Relaxed crystal structures

CaPt2Zn2 (I4/mmm), relaxed in r2SCAN+rVV10:
{"group": "I4/mmm", "cell": {"a": 4.083, "c": 21.708}, "sites": [["Ca", "4e", 0, 0, 0.1305], ["Pt", "4d", 0, 0.5, 0.25], ["Pt", "4e", 0, 0, 0.4313], ["Zn", "4c", 0, 0.5, 0], ["Zn", "4e", 0, 0, 0.3184]]}

CaPt2Zn2 (I4/mmm), relaxed in r2SCAN+rVV10:
{"group": "I4/mmm", "cell": {"a": 3.989, "c": 11.493}, "sites": [["Ca", "2a", 0, 0, 0], ["Zn", "4d", 0, 0.5, 0.25], ["Pt", "4e", 0, 0, 0.3872]]}

Ti2Ta4Nb5 (P-1), relaxed in r2SCAN+rVV10:
{"group": "P-1", "cell": {"a": 2.824, "b": 7.178, "c": 9.747, "alpha": 92.89, "beta": 95.66, "gamma": 97.42}, "sites": [["Ti", "2i", 0.3863, 0.2755, 0.8177], ["Ta", "2i", 0.1136, 0.8188, 0.4521], ["Ta", "2i", 0.1607, 0.6352, 0.9096], ["Nb", "1a", 0, 0, 0], ["Nb", "2i", 0.2816, 0.4545, 0.3642], ["Nb", "2i", 0.4328, 0.0903, 0.2715]]}
